Relaxed structures from a DFT study of gaseous RuF2Cl2; name: dichlorodifluororuthenium

They can include metastable forms and fragments. An ion may have rearranged or come apart. Learned potentials proposed many of the starting structures.

The neutral form of RuF2Cl2 (2 Cl, 2 F and 1 Ru atoms, triplet), relaxed in ωB97X-D3(BJ):
5
pbc="F F F"
Ru -0.138 -0.084 0.379
F 0.14 1.512 1.245
F -0.671 -1.834 0.219
Cl -1.175 0.701 -1.36
Cl 1.844 -0.295 -0.484

The cation of RuF2Cl2 (2 Cl, 2 F and 1 Ru atoms, charge +1, doublet), relaxed in ωB97X-D3(BJ):
5
pbc="F F F"
Ru -0.088 -0.05 0.23
F -0.001 1.268 1.389
F -0.704 -1.681 0.456
Cl -1.055 0.719 -1.484
Cl 1.848 -0.256 -0.592

The anion of RuF2Cl2 (2 Cl, 2 F and 1 Ru atoms, charge -1, quartet), relaxed in ωB97X-D3(BJ):
5
pbc="F F F"
Ru 0 -0.001 0
F 0.441 1.752 0.5
F -0.443 -1.754 -0.501
Cl -2.101 0.702 -0.608
Cl 2.102 -0.699 0.61
